Relaxed surfaces of Y2NiGaSn5 (Amm2)

Miller indices refer to the conventional cell with roughly a = 4.3 Å, b = 4.3 Å, c = 22.9 Å. A slab's termination, or an adsorbate's site, needn't be the most stable one. Unless it was free, the lattice is the bulk crystal's, which may come from another functional.

A (001) slab (1 Ga, 1 Ni, 5 Sn and 2 Y atoms), relaxed in PBEsol with the first 4 atoms held:
9
Lattice="4.2507 0 0 0 4.2878 0 0 0 24.1045" pbc="T T F"
Y 0 2.144 10.214
Sn 2.125 0 10.852
Sn 2.125 2.144 12.769
Y 0 0 13.927
Sn 0 0 7.71
Sn 2.125 2.144 7.744
Ni 2.125 2.144 15.239
Ga 0 2.144 16.088
Sn 2.125 0 16.636

A (001) slab (1 Ga, 1 Ni, 5 Sn and 2 Y atoms), relaxed in PBEsol with the first 5 atoms held:
9
Lattice="4.2507 0 0 0 4.2878 0 0 0 24.3931" pbc="T T F"
Sn 2.125 0 10.205
Y 0 2.144 11.364
Ni 2.125 0 12.628
Ga 0 0 13.738
Sn 2.125 2.144 13.891
Y 0 0 7.918
Sn 2.125 2.144 8.116
Sn 0 0 16.472
Sn 2.125 2.144 16.803

A (113) slab (4 Ga, 4 Ni, 20 Sn and 8 Y atoms), relaxed in PBEsol with the first 18 atoms held:
36
Lattice="6.0377 0 0 1.4701 12.2734 0 0 0 24.8261" pbc="T T F"
Ga 3.045 11.679 10.456
Sn 6.064 11.822 10.512
Sn 1.549 7.839 10.555
Y 6.09 4.907 11.016
Y 4.568 8.916 10.983
Sn 3.071 5.501 11.251
Ni 1.549 10.091 11.449
Sn 1.575 1.968 11.473
Sn 4.594 2.199 11.565
Ga 6.09 10.566 13.262
Sn 3.071 10.708 13.318
Sn 4.594 6.725 13.361
Y 3.097 3.794 13.821
Y 1.575 7.802 13.789
Sn 6.116 4.387 14.057
Sn 4.62 0.854 14.278
Ni 4.594 8.977 14.255
Sn 1.601 1.086 14.37
Sn 4.25 8.899 7.708
Sn 1.359 0.58 7.869
Ga 4.55 0.601 7.901
Y 3.09 6.1 8.29
Sn 6.115 6.827 8.273
Y 1.407 10.038 8.352
Ni 4.548 11.155 8.598
Sn 4.587 3.223 8.669
Sn 1.586 3.319 8.753
Ga 3.144 9.582 16.074
Sn 6.089 9.621 16.201
Y 4.442 6.66 16.343
Ni 1.702 7.816 16.435
Sn 1.428 5.432 16.486
Y 6.131 2.629 16.598
Sn 3.171 3.261 17.041
Sn 2.99 12.103 17.057
Sn 4.47 0.043 17.186

A (115) slab (5 Ga, 5 Ni, 25 Sn and 10 Y atoms), relaxed in PBEsol with the first 15 atoms held:
45
Lattice="6.0377 0 0 -1.5749 13.678 0 0 0 27.0141" pbc="T T F"
Ni 4.594 6.39 11.811
Sn 0.052 10.447 12.685
Sn 3.071 10.655 12.823
Y -1.47 13.418 12.841
Sn 1.601 2.703 12.992
Sn 3.124 0.272 13.193
Y 4.62 3.67 13.631
Ga 3.097 6.483 13.682
Sn 0.079 6.61 13.767
Ni 1.601 4.724 14.329
Sn 3.097 8.781 15.203
Sn 0.079 8.989 15.341
Y 1.575 11.752 15.359
Sn 4.646 1.038 15.509
Sn 4.594 12.285 15.711
Sn 2.381 1.228 7.286
Y 0.077 3.264 7.83
Sn 5.088 0.342 7.851
Sn 3.17 4.027 7.908
Sn 1.212 6.063 7.888
Y 4.442 6.993 8.88
Sn -0.118 9.827 8.943
Ga 3.087 9.781 9.014
Ni 1.575 8.009 9.288
Sn 3.075 12.241 10.102
Sn 0.085 12.39 10.244
Y 3.175 1.488 10.381
Sn 4.581 4.306 10.52
Sn 0.158 1.896 10.558
Y 1.565 5.317 11.11
Ga 0.062 8.12 11.226
Sn 2.946 8.214 11.411
Y 1.579 1.889 15.96
Ga 0.083 4.7 16.136
Sn 3.237 4.888 16.32
Ni 4.85 2.871 17.203
Sn 0.025 7.05 17.759
Sn 2.976 7.372 17.857
Y 4.603 10.1 17.856
Sn -0.095 13.071 18.252
Y 4.5 0.126 18.357
Ni 0.873 1.88 18.454
Ga 2.932 2.942 18.487
Sn 1.608 10.748 18.463
Sn 0.099 4.207 18.981

A (111) slab (4 Ga, 4 Ni, 20 Sn and 8 Y atoms), relaxed in PBEsol with the first 14 atoms held:
36
Lattice="6.0377 0 0 -1.5225 11.507 0 0 0 26.5558" pbc="T T F"
Sn 4.568 4.474 11.004
Sn 1.549 4.722 11.037
Sn 1.549 9.549 11.676
Y 4.568 10.698 11.828
Ni 3.071 0.444 11.993
Y 0.052 6.818 12.837
Sn 3.071 7.451 12.92
Ga 1.575 1.346 13.635
Sn 4.594 1.498 13.655
Sn 1.575 4.079 13.997
Sn 4.594 4.326 14.03
Sn 4.594 9.153 14.668
Y 1.575 10.302 14.82
Ni 0.079 0.048 14.986
Ga 1.582 2.234 7.959
Sn 4.403 2.351 7.963
Sn 1.671 4.96 8.071
Sn 4.743 5.238 8.081
Sn 4.278 9.902 8.646
Ni 0.054 0.792 9.004
Y 1.435 11.17 9.05
Sn 0.087 8.002 9.662
Y 3.078 7.269 9.824
Ga 4.599 1.72 10.724
Sn 1.458 1.899 10.803
Y 3.11 6.449 15.849
Sn 0.123 7.103 15.881
Ga 4.712 1.146 16.628
Sn 1.557 1.108 16.75
Sn 4.58 3.814 17.017
Sn 1.557 3.961 17.012
Ni 1.769 10.994 17.365
Y 4.413 9.784 17.588
Sn 1.379 8.737 18.09
Y 0.026 6.085 18.715
Sn 3.121 6.74 19.079
